Relaxed structures from a DFT study of interstitial O near the interface of Si4O5N2 on Si(001)

They can include metastable forms and reference structures, such as a clean host or a free molecule. Learned potentials proposed many of the starting structures, and made any amorphous part.

A periodic cell (H6N22O55Si154, charge -2), relaxed in r2SCAN:
237
Lattice="11.5491 0 0 0 11.5491 0 -0.5436 -0.5228 28.8671" pbc="T T T"
O 0.505 11.463 0.121
O 10.877 7.275 0.161
Si 10.425 0.105 0.257
O 3.341 11.312 0.3
Si 2.185 3.549 0.631
Si 9.293 3.807 0.576
O 5.137 6.006 0.575
Si 4.555 7.516 0.636
Si 4.977 11.241 0.635
Si 5.19 3.269 0.819
O 9.708 10.309 0.802
Si 9.43 7.303 1.029
Si 2.255 7.568 1.001
Si 1.87 11.374 1.062
Si 9.611 1.781 1.773
O 5.547 8.058 1.806
Si 5.457 5.218 2.028
Si 1.775 5.503 2.007
Si 5.506 1.445 2.122
Si 9.469 9.337 2.117
Si 1.854 1.823 2.215
Si 9.357 5.411 2.258
Si 1.773 9.43 2.322
Si 5.514 9.637 2.293
Si 7.611 1.688 3.229
Si 11.372 1.837 3.395
Si 11.395 5.531 3.425
Si 7.364 5.572 3.422
Si 3.632 5.539 3.491
Si 11.338 9.418 3.541
Si 7.548 9.592 3.467
Si 3.711 1.714 3.614
Si 3.642 9.55 3.706
Si 7.481 3.61 4.732
Si 7.575 -0.079 4.825
Si 11.347 7.46 4.834
Si 7.469 7.556 4.75
Si 11.358 11.429 4.786
Si 3.692 3.669 4.91
Si 11.376 3.674 4.856
Si 3.67 7.499 4.863
Si 3.636 11.429 5.032
Si 1.741 3.663 6.235
Si 5.633 3.655 6.219
Si 9.405 3.678 6.154
Si 1.727 7.508 6.201
Si 5.603 7.531 6.2
Si 9.398 7.507 6.155
Si 5.644 11.414 6.22
Si 9.472 11.422 6.194
Si 1.668 11.413 6.25
Si 9.415 5.601 7.541
Si 1.707 9.455 7.536
Si 5.606 9.469 7.549
Si 9.436 9.461 7.51
Si 1.717 1.762 7.608
Si 5.605 1.752 7.594
Si 9.445 1.776 7.565
Si 1.734 5.601 7.581
Si 5.622 5.6 7.557
Si 3.666 1.741 8.927
Si 7.525 1.747 8.937
Si 3.683 5.615 8.927
Si 7.521 5.617 8.943
Si 11.347 5.612 8.93
Si 3.643 9.482 8.881
Si 7.53 9.48 8.91
Si 11.351 9.474 8.905
Si 11.354 1.765 8.954
Si -0.185 -0.169 10.315
Si 3.65 -0.179 10.293
Si 7.513 -0.17 10.321
Si -0.177 3.68 10.3
Si 3.672 3.663 10.272
Si 7.511 3.669 10.273
Si -0.179 7.574 10.273
Si 3.654 7.579 10.264
Si 7.526 7.571 10.278
Si 1.763 3.649 11.644
Si 9.429 3.635 11.615
Si 5.59 3.679 11.628
Si 9.458 7.602 11.623
Si 5.581 7.652 11.607
Si 1.752 -0.175 11.688
Si 5.558 -0.165 11.664
Si 9.447 -0.159 11.682
Si 1.743 7.554 11.651
Si 9.478 5.61 12.838
Si 5.535 5.689 12.847
Si 5.554 1.755 13.016
Si 1.75 5.585 12.963
Si 1.743 1.748 13.067
Si 9.436 1.755 13.059
Si 1.8 9.457 13.07
Si 5.61 9.52 13.109
Si 9.44 9.489 13.073
Si 7.513 5.772 14.046
Si -0.217 5.44 14.255
Si 3.691 5.676 14.313
Si -0.189 1.71 14.449
Si 7.472 1.73 14.386
Si 3.674 1.814 14.445
Si -0.154 9.416 14.392
Si 3.704 9.459 14.528
Si 7.549 9.623 14.52
Si 7.325 3.862 15.297
Si -0.128 7.368 15.53
Si 7.518 7.547 15.592
Si -0.186 -0.245 15.804
Si 3.739 -0.101 15.821
Si -0.26 3.619 15.842
Si 3.611 3.81 15.752
Si 3.725 7.479 15.877
Si 7.621 -0.017 16.051
Si 9.072 3.868 16.749
Si 5.621 4.452 16.806
Si 9.481 7.099 16.766
Si 5.773 6.798 16.946
Si 1.679 6.886 16.929
Si 1.746 0.176 17.023
H 1.714 1.673 17.064
Si 1.704 4.388 17.061
Si 5.588 -0.04 17.31
N 9.285 5.441 17.415
Si 9.682 -0.037 17.456
O 8.315 2.775 17.801
O 1.369 7.86 18.236
O 5.375 10.119 18.233
N 5.662 1.345 18.443
O 6.039 3.959 18.362
N 9.773 7.65 18.416
O 10.261 1.121 18.511
O 6.275 6.989 18.513
O 9.469 10.258 18.477
Si 6.907 2.609 18.609
O 1.994 3.727 18.557
Si 9.704 6.022 18.939
Si 1.853 -0.046 19.356
Si 9.385 8.951 19.42
O 11.134 5.455 19.46
N 3.568 -0.095 19.635
O 3.416 8.678 19.584
Si 4.433 9.948 19.565
Si 1.805 8.386 19.691
Si 4.554 1.326 19.801
Si 7.136 7.073 19.88
Si 10.88 1.339 20.006
N 1.059 1.499 19.95
Si 1.935 3.049 20.028
N 7.799 8.675 20.021
O 7.406 2.333 20.119
N 8.487 5.941 20.12
N 1.187 10.003 20.067
N 3.496 2.533 20.581
O 1.358 7.112 20.687
O 7.567 -0.294 20.821
O 10.151 2.54 20.828
Si 0.449 5.709 20.814
O 10.364 9.051 20.771
O 5.414 9.713 20.833
O 10.611 0.028 20.911
H 6.152 6.841 20.939
O 1.332 4.304 20.978
Si 7.02 9.753 21.077
Si 7.066 1.198 21.243
Si -0.107 10.219 21.181
N 5.384 1.168 21.361
Si 9.016 5.665 21.72
N 10.751 5.876 22.025
H 2.91 0.53 22.095
Si 3.89 1.618 22.079
Si 9.286 2.704 22.212
O 8.624 4.173 22.205
O 8.049 1.667 22.444
O 8.105 6.71 22.559
O 7.326 9.285 22.614
O 0.524 10.396 22.679
Si 7.237 7.829 23.324
O 5.649 7.44 23.366
O 10.285 2.516 23.465
O 3.961 2.049 23.653
H 1.238 4.699 23.735
Si 10.962 6.157 23.714
O 10.82 7.742 24.066
Si 1.007 10.909 24.168
H 7.076 4.385 24.312
N 0.86 5.449 24.3
O 3.233 8.1 24.332
O 2.525 -0.07 24.364
O 9.643 5.537 24.45
O 0.081 0.598 24.636
Si 4.715 7.521 24.687
Si 3.591 1.036 24.917
Si 10.48 1.709 24.85
N 7.844 7.754 24.924
N 7.103 4.957 25.145
N 0.878 9.498 25.126
O 9.121 0.935 25.266
Si 8.381 6.085 25.313
Si 10.903 8.762 25.332
O 4.921 0.262 25.422
O 4.598 6.029 25.355
O 9.79 9.93 25.359
Si 2.198 8.511 25.536
N 5.39 8.622 25.821
O 10.89 2.78 25.979
Si 1.341 5.548 25.959
N 7.293 10.552 26.033
Si 8.909 -0.45 26.084
O 3.025 1.952 26.121
Si 5.727 5.136 26.149
Si 7.074 8.828 26.053
O 1.793 7.084 26.192
O 2.477 4.474 26.381
O 2.968 9.386 26.642
Si 5.941 -0.088 26.66
O 10.852 7.927 26.712
N 5.095 3.665 26.773
N 8.86 6.146 26.935
Si 3.4 3.286 27.008
N -0.012 5.259 26.987
Si 4.458 9.097 27.174
O 6.494 1.3 27.283
Si -0.42 3.617 27.341
O 6.284 6.023 27.397
Si 10.443 6.516 27.426
O 9.407 -0.163 27.594
O 7.45 8.358 27.564
Si 6.077 2.75 27.924
N 5.12 10.524 27.879
Si 7.616 6.769 27.953
O 0.734 2.836 28.145
O 4.356 7.866 28.195
O 7.446 3.433 28.446
O 9.901 3.624 28.355
H 1.194 7.273 28.507
N 3.188 2.976 28.711

A periodic cell (H6N22O55Si154, charge +1, net moment 1 μB), relaxed in r2SCAN:
237
Lattice="11.5491 0 0 0 11.5491 0 -0.5436 -0.5228 28.8671" pbc="T T T"
O 10.872 7.285 0.169
O 0.485 11.478 0.164
Si 10.403 0.115 0.259
O 3.336 11.326 0.345
Si 2.175 3.55 0.623
Si 9.287 3.83 0.579
O 5.135 6.012 0.597
Si 4.557 7.524 0.648
Si 4.976 11.248 0.63
Si 5.183 3.273 0.81
O 9.681 10.337 0.835
Si 9.421 7.314 1.015
Si 2.251 7.574 0.999
Si 1.857 11.381 1.08
Si 9.601 1.801 1.785
O 5.528 8.055 1.848
Si 5.452 5.222 2.039
Si 1.773 5.513 2.018
Si 5.503 1.456 2.138
Si 9.454 9.338 2.122
Si 1.845 1.832 2.239
Si 9.358 5.433 2.269
Si 1.762 9.426 2.334
Si 5.505 9.639 2.311
Si 7.607 1.688 3.246
Si 11.36 1.852 3.41
Si 11.395 5.532 3.437
Si 7.365 5.57 3.433
Si 3.627 5.538 3.503
Si 11.325 9.425 3.549
Si 7.539 9.59 3.484
Si 3.706 1.716 3.626
Si 3.626 9.554 3.719
Si 7.493 3.612 4.739
Si 7.568 -0.079 4.837
Si 11.351 7.466 4.837
Si 7.462 7.554 4.76
Si 11.347 11.437 4.789
Si 3.694 3.671 4.925
Si 11.377 3.684 4.875
Si 3.672 7.498 4.87
Si 3.627 11.429 5.047
Si 5.639 3.646 6.222
Si 1.744 3.663 6.247
Si 9.41 3.681 6.169
Si 1.727 7.509 6.204
Si 5.601 7.527 6.207
Si 9.395 7.507 6.154
Si 5.639 11.415 6.229
Si 9.464 11.428 6.203
Si 1.654 11.424 6.255
Si 1.704 9.461 7.539
Si 9.437 9.462 7.516
Si 1.718 1.764 7.623
Si 5.607 1.751 7.607
Si 9.447 1.779 7.58
Si 1.742 5.605 7.592
Si 5.627 5.598 7.566
Si 9.414 5.606 7.552
Si 5.604 9.467 7.558
Si 3.668 1.739 8.936
Si 7.526 1.745 8.947
Si 3.689 5.611 8.932
Si 11.348 5.616 8.934
Si 3.641 9.485 8.878
Si 7.528 9.477 8.912
Si 11.35 9.474 8.906
Si 11.356 1.765 8.965
Si 7.523 5.617 8.951
Si -0.177 -0.173 10.315
Si 3.654 -0.18 10.294
Si 7.519 -0.171 10.322
Si -0.177 3.683 10.3
Si 3.674 3.662 10.275
Si 7.513 3.671 10.278
Si -0.175 7.574 10.273
Si 3.656 7.582 10.257
Si 7.525 7.57 10.28
Si 1.764 3.649 11.648
Si 9.432 3.635 11.619
Si 5.593 3.676 11.635
Si 9.459 7.6 11.628
Si 5.58 7.654 11.613
Si 1.758 -0.179 11.694
Si 5.563 -0.168 11.668
Si 9.452 -0.164 11.682
Si 1.746 7.553 11.657
Si 9.48 5.608 12.84
Si 5.53 5.689 12.849
Si 5.561 1.754 13.021
Si 1.753 5.583 12.964
Si 1.744 1.747 13.066
Si 9.444 1.752 13.055
Si 1.806 9.454 13.082
Si 5.614 9.517 13.113
Si 9.447 9.488 13.073
Si 7.514 5.774 14.043
Si -0.215 5.435 14.255
Si 3.69 5.673 14.315
Si -0.185 1.703 14.448
Si 7.482 1.723 14.385
Si 3.673 1.808 14.445
Si -0.152 9.414 14.397
Si 3.714 9.459 14.533
Si 7.556 9.625 14.516
Si 7.33 3.859 15.286
Si -0.123 7.362 15.529
Si 7.528 7.55 15.587
Si 3.613 3.807 15.75
Si -0.174 -0.247 15.807
Si 3.739 -0.103 15.825
Si -0.258 3.612 15.839
Si 3.733 7.475 15.877
Si 7.624 -0.014 16.057
Si 9.071 3.864 16.755
Si 5.626 4.449 16.803
Si 9.487 7.09 16.778
Si 1.683 6.888 16.941
Si 1.751 0.171 17.035
H 1.726 1.67 17.03
Si 5.78 6.804 16.952
Si 1.709 4.377 17.076
Si 5.585 -0.038 17.324
N 9.29 5.435 17.412
Si 9.691 -0.041 17.469
O 8.308 2.761 17.776
O 1.369 7.862 18.233
O 5.369 10.112 18.216
O 6.049 3.959 18.345
N 5.658 1.348 18.436
N 9.773 7.645 18.412
O 10.268 1.123 18.502
O 6.286 6.983 18.505
O 9.468 10.243 18.46
Si 6.908 2.603 18.611
O 1.998 3.713 18.555
Si 9.704 6.017 18.95
Si 1.856 -0.048 19.375
Si 9.385 8.947 19.425
O 11.138 5.455 19.454
N 3.572 -0.096 19.623
O 3.417 8.674 19.566
Si 4.434 9.943 19.563
Si 1.808 8.385 19.697
Si 4.554 1.327 19.808
N 1.06 1.495 19.947
Si 7.135 7.072 19.889
Si 10.881 1.339 20.011
Si 1.937 3.045 20.039
N 7.798 8.673 20.017
O 7.413 2.329 20.111
N 8.485 5.938 20.12
N 1.19 10.002 20.069
N 3.497 2.531 20.584
O 1.358 7.109 20.68
O 7.568 -0.295 20.808
O 10.152 2.54 20.825
Si 0.448 5.708 20.817
O 10.369 9.046 20.764
O 5.417 9.712 20.823
O 10.606 0.019 20.897
H 6.138 6.84 20.934
O 1.33 4.303 20.972
Si 7.022 9.754 21.078
Si 7.073 1.195 21.245
Si -0.108 10.216 21.187
N 5.389 1.17 21.358
Si 9.013 5.665 21.728
N 10.749 5.879 22.025
H 2.918 0.529 22.099
Si 3.898 1.619 22.089
Si 9.289 2.705 22.215
O 8.622 4.172 22.204
O 8.055 1.663 22.441
O 8.098 6.712 22.558
O 7.327 9.288 22.613
O 0.519 10.4 22.683
Si 7.233 7.833 23.326
O 5.644 7.45 23.373
O 10.289 2.521 23.466
O 3.966 2.049 23.661
H 1.255 4.722 23.739
Si 10.96 6.163 23.716
O 10.813 7.747 24.071
Si 1.004 10.913 24.173
H 7.067 4.39 24.318
N 0.856 5.456 24.31
O 3.227 8.111 24.347
O 2.523 -0.068 24.371
O 9.641 5.54 24.453
O 0.077 0.6 24.645
Si 4.707 7.529 24.69
Si 3.586 1.038 24.921
Si 10.478 1.713 24.851
N 7.841 7.758 24.929
N 0.873 9.504 25.137
N 7.098 4.958 25.153
O 9.116 0.944 25.275
Si 8.378 6.088 25.311
Si 10.898 8.768 25.335
O 4.916 0.27 25.441
O 4.589 6.037 25.364
O 9.784 9.935 25.372
Si 2.191 8.518 25.549
N 5.386 8.626 25.833
O 10.881 2.782 25.988
Si 1.336 5.558 25.964
N 7.289 10.558 26.047
Si 8.905 -0.442 26.084
O 3.02 1.953 26.131
Si 5.719 5.146 26.148
Si 7.073 8.834 26.055
O 1.791 7.09 26.215
O 2.468 4.482 26.404
Si 5.942 -0.079 26.665
O 10.846 7.934 26.721
O 2.958 9.383 26.671
N 5.088 3.672 26.784
N 8.853 6.144 26.941
Si 3.393 3.29 27.001
N -0.016 5.265 27.002
Si 4.456 9.102 27.178
O 6.494 1.303 27.309
Si -0.432 3.626 27.338
O 6.269 6.022 27.412
Si 10.436 6.523 27.425
O 9.397 -0.153 27.605
O 7.445 8.363 27.572
Si 6.074 2.76 27.917
Si 7.604 6.773 27.943
N 5.114 10.534 27.894
O 0.707 2.832 28.166
O 4.372 7.893 28.234
O 9.897 3.635 28.372
O 7.425 3.446 28.485
H 1.186 7.274 28.509
N 3.177 2.978 28.723

A periodic cell (H6N22O55Si154), relaxed in r2SCAN:
237
Lattice="11.5491 0 0 0 11.5491 0 -0.5436 -0.5228 28.8671" pbc="T T T"
O 10.792 7.312 0.147
O 0.507 11.474 0.184
Si 10.427 0.104 0.281
O 3.353 11.32 0.344
O 8.109 7.639 0.356
Si 2.175 3.568 0.636
Si 9.261 3.838 0.577
O 5.158 6.022 0.585
Si 4.55 7.519 0.66
Si 4.989 11.224 0.652
Si 5.186 3.281 0.8
O 9.707 10.318 0.86
Si 2.245 7.586 1.003
Si 1.884 11.389 1.101
Si 9.516 7.401 1.188
Si 9.611 1.809 1.79
O 5.436 8.038 1.921
Si 5.479 5.229 2.027
Si 1.789 5.526 2.027
Si 5.513 1.46 2.123
Si 1.866 1.846 2.24
Si 9.381 5.428 2.282
Si 9.583 9.42 2.252
Si 5.535 9.633 2.325
Si 1.823 9.447 2.359
Si 7.613 1.696 3.251
Si 11.381 1.877 3.416
Si 7.385 5.583 3.44
Si 11.416 5.546 3.456
Si 3.657 5.562 3.505
Si 7.581 9.596 3.494
Si 3.728 1.737 3.631
Si 11.433 9.496 3.637
Si 3.679 9.588 3.755
Si 7.508 3.624 4.744
Si 7.576 -0.069 4.844
Si 11.396 -0.048 4.843
Si 7.486 7.564 4.77
Si 3.715 3.693 4.923
Si 11.4 3.7 4.89
Si 3.696 7.519 4.877
Si 11.374 7.488 4.853
Si 3.646 -0.08 5.066
Si 5.657 -0.112 6.246
Si 9.48 -0.101 6.212
Si 5.656 3.663 6.23
Si 9.424 3.695 6.177
Si 1.752 7.526 6.218
Si 5.622 7.543 6.219
Si 9.417 7.524 6.167
Si 1.694 -0.082 6.299
Si 1.77 3.683 6.259
Si 1.72 9.482 7.549
Si 9.453 9.481 7.526
Si 5.627 1.771 7.62
Si 9.46 1.795 7.592
Si 1.762 5.624 7.605
Si 5.65 5.614 7.576
Si 9.432 5.62 7.562
Si 5.621 9.484 7.567
Si 1.746 1.8 7.657
Si 3.709 5.626 8.945
Si 11.367 5.629 8.945
Si 3.656 9.501 8.889
Si 7.544 9.494 8.923
Si 11.367 9.49 8.917
Si 3.695 1.764 8.96
Si 7.543 1.766 8.963
Si 11.372 1.786 8.979
Si 7.541 5.632 8.965
Si -0.165 -0.157 10.326
Si 3.669 -0.166 10.304
Si 7.532 -0.156 10.335
Si -0.167 3.699 10.316
Si 3.696 3.682 10.296
Si 7.529 3.688 10.295
Si -0.163 7.591 10.283
Si 3.672 7.599 10.268
Si 7.541 7.587 10.293
Si 9.445 3.651 11.635
Si 9.474 7.612 11.639
Si 5.594 7.667 11.623
Si 1.772 -0.165 11.701
Si 5.574 -0.155 11.678
Si 9.466 -0.149 11.695
Si 1.778 3.662 11.657
Si 5.611 3.693 11.655
Si 1.758 7.564 11.665
Si 9.492 5.621 12.856
Si 5.548 5.706 12.865
Si 5.572 1.763 13.033
Si 1.763 5.594 12.975
Si 1.754 1.76 13.075
Si 9.453 1.766 13.069
Si 1.816 9.467 13.088
Si 5.626 9.53 13.124
Si 9.459 9.501 13.084
Si 7.528 5.786 14.054
Si -0.203 5.443 14.263
Si 3.7 5.683 14.321
Si 7.49 1.731 14.393
Si -0.139 9.424 14.403
Si -0.173 1.714 14.454
Si 3.681 1.819 14.45
Si 3.722 9.468 14.538
Si 7.566 9.635 14.524
Si 7.338 3.867 15.293
Si -0.112 7.372 15.534
Si 7.538 7.561 15.598
Si -0.17 -0.236 15.813
Si 3.744 -0.093 15.829
Si 3.618 3.816 15.757
Si -0.252 3.618 15.851
Si 3.736 7.484 15.883
Si 7.631 -0.006 16.067
Si 9.076 3.866 16.754
Si 5.63 4.454 16.803
Si 9.498 7.097 16.775
Si 5.783 6.808 16.944
Si 1.69 6.89 16.944
Si 1.756 0.175 17.039
H 1.735 1.674 17.053
Si 1.715 4.379 17.083
Si 5.589 -0.032 17.322
N 9.299 5.44 17.406
Si 9.694 -0.037 17.471
O 8.312 2.771 17.79
O 1.372 7.859 18.242
O 5.367 10.116 18.214
N 5.66 1.352 18.443
O 6.047 3.965 18.352
N 9.792 7.643 18.415
O 10.265 1.124 18.516
O 6.279 6.985 18.502
O 9.487 10.242 18.462
Si 6.908 2.612 18.614
O 2.007 3.715 18.566
Si 9.713 6.014 18.941
Si 1.855 -0.05 19.376
Si 9.396 8.943 19.42
O 11.143 5.444 19.453
N 3.571 -0.098 19.628
O 3.418 8.673 19.575
Si 4.433 9.943 19.558
Si 1.808 8.382 19.703
Si 4.554 1.324 19.811
Si 7.14 7.068 19.875
Si 10.882 1.334 20.021
N 1.06 1.493 19.957
Si 1.939 3.042 20.046
N 7.804 8.671 19.999
O 7.407 2.339 20.12
N 8.486 5.928 20.104
N 1.192 9.998 20.077
N 3.497 2.523 20.598
O 1.357 7.104 20.688
O 7.572 -0.291 20.784
O 10.155 2.53 20.847
Si 0.446 5.702 20.818
O 10.369 9.041 20.769
O 5.423 9.711 20.814
O 10.608 0.014 20.907
H 6.144 6.841 20.922
O 1.331 4.299 20.983
Si 7.029 9.756 21.054
Si 7.07 1.191 21.238
Si -0.107 10.21 21.193
N 5.389 1.157 21.362
Si 9.004 5.652 21.712
N 10.74 5.866 22.019
H 2.921 0.508 22.103
Si 3.899 1.599 22.096
Si 9.28 2.692 22.226
O 8.616 4.16 22.201
O 8.045 1.65 22.443
O 8.074 6.697 22.527
O 7.338 9.29 22.586
O 0.515 10.388 22.691
O 5.607 7.49 23.32
Si 7.206 7.831 23.282
O 10.255 2.499 23.496
O 3.973 2.017 23.672
H 1.277 4.73 23.732
Si 10.948 6.138 23.71
O 10.801 7.72 24.07
Si 0.989 10.898 24.185
H 7.098 4.322 24.257
N 0.837 5.433 24.312
O 3.184 8.111 24.332
O 2.509 -0.086 24.384
O 9.632 5.508 24.445
Si 4.669 7.519 24.642
O 0.053 0.578 24.657
Si 3.587 1.009 24.935
Si 10.443 1.68 24.876
N 7.808 7.721 24.871
N 7.081 4.912 25.077
N 0.851 9.488 25.145
O 4.544 5.983 25.214
O 9.085 0.896 25.296
Si 8.347 6.059 25.262
Si 10.881 8.744 25.33
O 9.762 9.904 25.351
O 4.916 0.229 25.451
Si 2.166 8.499 25.554
N 5.341 8.599 25.811
O 10.849 2.747 26.014
Si 5.669 5.103 26.029
Si 1.297 5.543 25.971
O 3.006 1.928 26.135
Si 7.05 8.715 26.098
N 7.29 10.463 26.138
Si 8.895 11.053 26.109
O 1.769 7.07 26.218
O 2.424 4.46 26.409
Si 5.939 -0.122 26.686
N 5.066 3.647 26.734
O 10.813 7.924 26.72
O 2.93 9.352 26.688
N 8.761 6.2 26.916
Si 3.372 3.275 26.999
N -0.081 5.266 26.986
O 6.168 6.045 27.248
Si 4.434 9.081 27.175
O 6.484 1.28 27.298
Si -0.458 3.62 27.348
Si 10.354 6.52 27.414
O 9.427 -0.205 27.614
Si 7.408 7.014 27.63
Si 6.058 2.75 27.89
N 5.114 10.495 27.901
O 0.691 2.854 28.183
O 4.411 7.896 28.26
O 9.868 3.653 28.369
O 7.411 3.431 28.462
H 1.129 7.297 28.535
N 3.171 2.987 28.717

A periodic cell (H6N22O55Si154, charge -1, net moment 1 μB), relaxed in r2SCAN:
237
Lattice="11.5491 0 0 0 11.5491 0 -0.5436 -0.5228 28.8671" pbc="T T T"
O 0.497 11.469 0.135
O 10.875 7.279 0.163
Si 10.416 0.107 0.256
O 3.339 11.315 0.311
Si 2.182 3.549 0.626
Si 9.293 3.815 0.577
O 5.135 6.009 0.578
Si 4.554 7.519 0.639
Si 4.976 11.241 0.632
Si 5.189 3.272 0.815
O 9.697 10.317 0.809
Si 9.427 7.307 1.023
Si 2.252 7.571 0.997
Si 1.866 11.376 1.066
Si 9.608 1.787 1.776
O 5.535 8.053 1.824
Si 5.455 5.22 2.028
Si 1.775 5.507 2.005
Si 5.502 1.448 2.123
Si 9.464 9.337 2.116
Si 1.853 1.825 2.218
Si 9.357 5.418 2.26
Si 1.77 9.43 2.323
Si 5.51 9.637 2.295
Si 7.607 1.687 3.233
Si 11.37 1.842 3.398
Si 11.396 5.531 3.428
Si 7.363 5.573 3.424
Si 3.631 5.541 3.493
Si 11.334 9.419 3.54
Si 7.544 9.591 3.469
Si 3.709 1.714 3.618
Si 3.637 9.553 3.708
Si 7.488 3.61 4.73
Si 7.571 -0.08 4.826
Si 11.349 7.461 4.831
Si 7.467 7.556 4.75
Si 11.354 11.431 4.781
Si 3.694 3.67 4.91
Si 11.378 3.677 4.859
Si 3.671 7.5 4.86
Si 3.631 11.43 5.034
Si 1.744 3.662 6.237
Si 5.636 3.651 6.216
Si 9.408 3.679 6.157
Si 1.727 7.508 6.199
Si 5.602 7.529 6.2
Si 9.397 7.507 6.151
Si 1.662 11.417 6.249
Si 5.641 11.414 6.22
Si 9.469 11.424 6.193
Si 9.414 5.603 7.543
Si 1.703 9.457 7.533
Si 5.605 9.468 7.55
Si 9.437 9.461 7.51
Si 1.717 1.762 7.611
Si 5.607 1.751 7.596
Si 9.446 1.776 7.568
Si 1.738 5.603 7.583
Si 5.627 5.599 7.557
Si 3.667 1.74 8.927
Si 7.525 1.746 8.939
Si 3.686 5.612 8.927
Si 7.522 5.617 8.945
Si 11.348 5.613 8.93
Si 3.641 9.483 8.876
Si 7.529 9.479 8.908
Si 11.351 9.473 8.903
Si 11.355 1.766 8.956
Si -0.182 -0.171 10.313
Si 3.651 -0.18 10.29
Si 7.515 -0.171 10.32
Si -0.178 3.681 10.299
Si 3.674 3.662 10.271
Si 7.513 3.669 10.274
Si -0.178 7.574 10.271
Si 3.655 7.581 10.258
Si 7.526 7.571 10.277
Si 1.764 3.648 11.643
Si 9.43 3.636 11.616
Si 5.592 3.678 11.63
Si 9.459 7.6 11.624
Si 5.58 7.652 11.607
Si 1.755 -0.177 11.688
Si 5.559 -0.166 11.663
Si 9.449 -0.161 11.681
Si 1.744 7.552 11.652
Si 9.479 5.609 12.84
Si 5.535 5.689 12.847
Si 5.558 1.753 13.017
Si 1.752 5.583 12.963
Si 1.743 1.747 13.066
Si 9.439 1.754 13.057
Si 1.802 9.455 13.073
Si 5.612 9.518 13.109
Si 9.443 9.488 13.072
Si 7.514 5.773 14.043
Si -0.216 5.437 14.253
Si 3.692 5.674 14.311
Si -0.187 1.707 14.446
Si 7.476 1.727 14.383
Si 3.674 1.811 14.442
Si -0.152 9.414 14.392
Si 3.709 9.458 14.528
Si 7.552 9.623 14.516
Si 7.329 3.86 15.292
Si -0.126 7.365 15.528
Si 7.524 7.548 15.59
Si 3.612 3.809 15.75
Si -0.18 -0.246 15.804
Si 3.739 -0.102 15.821
Si -0.26 3.615 15.84
Si 3.729 7.476 15.875
Si 7.622 -0.016 16.052
Si 9.073 3.866 16.749
Si 5.623 4.45 16.803
Si 9.485 7.095 16.77
Si 5.777 6.8 16.947
Si 1.682 6.886 16.931
Si 1.749 0.172 17.026
H 1.722 1.671 17.05
Si 1.706 4.381 17.065
Si 5.587 -0.041 17.313
N 9.288 5.438 17.413
Si 9.686 -0.04 17.459
O 8.313 2.769 17.789
O 1.371 7.858 18.235
O 5.372 10.115 18.224
N 5.661 1.345 18.438
O 6.043 3.958 18.354
N 9.775 7.647 18.414
O 10.265 1.12 18.505
O 6.278 6.985 18.509
O 9.468 10.251 18.469
Si 6.908 2.606 18.608
O 1.997 3.722 18.555
Si 9.705 6.019 18.942
Si 1.855 -0.048 19.361
Si 9.386 8.948 19.42
O 11.137 5.454 19.457
N 3.57 -0.096 19.629
O 3.417 8.676 19.577
Si 4.434 9.945 19.562
Si 1.807 8.384 19.692
Si 4.555 1.325 19.802
N 1.06 1.496 19.947
Si 7.136 7.071 19.882
Si 10.881 1.338 20.006
Si 1.936 3.046 20.03
N 7.799 8.673 20.017
O 7.41 2.33 20.114
N 8.487 5.938 20.119
N 1.189 10.002 20.066
N 3.497 2.532 20.581
O 1.359 7.109 20.684
O 7.568 -0.295 20.814
O 10.152 2.539 20.825
Si 0.449 5.708 20.815
O 10.366 9.049 20.767
O 5.416 9.712 20.828
O 10.609 0.024 20.904
H 6.148 6.84 20.937
O 1.332 4.302 20.975
Si 7.022 9.752 21.076
Si 7.07 1.195 21.242
Si -0.107 10.217 21.182
N 5.387 1.168 21.358
Si 9.016 5.664 21.722
N 10.751 5.876 22.024
H 2.915 0.528 22.094
Si 3.895 1.617 22.081
Si 9.289 2.703 22.211
O 8.624 4.171 22.203
O 8.052 1.664 22.44
O 8.103 6.709 22.557
O 7.327 9.285 22.612
O 0.522 10.398 22.679
Si 7.236 7.83 23.323
O 5.648 7.443 23.366
O 10.288 2.516 23.463
O 3.965 2.049 23.654
H 1.232 4.696 23.74
Si 10.962 6.159 23.713
O 10.819 7.744 24.066
Si 1.007 10.911 24.169
H 7.074 4.385 24.314
N 0.86 5.451 24.301
O 3.232 8.103 24.335
O 2.525 -0.068 24.365
O 9.643 5.538 24.448
O 0.08 0.598 24.639
Si 4.713 7.523 24.687
Si 10.479 1.71 24.849
Si 3.591 1.037 24.917
N 7.843 7.755 24.924
N 7.102 4.957 25.146
N 0.877 9.5 25.129
O 9.119 0.937 25.265
Si 8.381 6.086 25.311
Si 10.902 8.764 25.332
O 4.921 0.264 25.427
O 4.596 6.031 25.357
O 9.789 9.931 25.363
Si 2.196 8.513 25.539
N 5.389 8.623 25.823
O 10.884 2.781 25.981
Si 1.34 5.551 25.959
N 7.292 10.554 26.036
Si 8.907 -0.447 26.083
O 3.025 1.953 26.123
Si 5.725 5.139 26.147
Si 7.074 8.83 26.052
O 1.791 7.085 26.197
O 2.474 4.476 26.386
Si 5.942 -0.085 26.661
O 10.851 7.928 26.713
O 2.965 9.383 26.651
N 5.094 3.667 26.775
N 8.859 6.145 26.935
Si 3.398 3.288 27.005
N -0.012 5.26 26.991
Si 4.459 9.098 27.174
O 6.493 1.3 27.292
Si -0.424 3.619 27.339
O 6.28 6.022 27.4
Si 10.442 6.518 27.424
O 9.404 -0.158 27.596
O 7.45 8.359 27.565
Si 6.077 2.754 27.921
Si 7.613 6.769 27.948
N 5.119 10.527 27.883
O 0.725 2.831 28.15
O 4.365 7.875 28.208
O 9.902 3.63 28.363
O 7.441 3.436 28.458
H 1.192 7.272 28.503
N 3.185 2.978 28.713
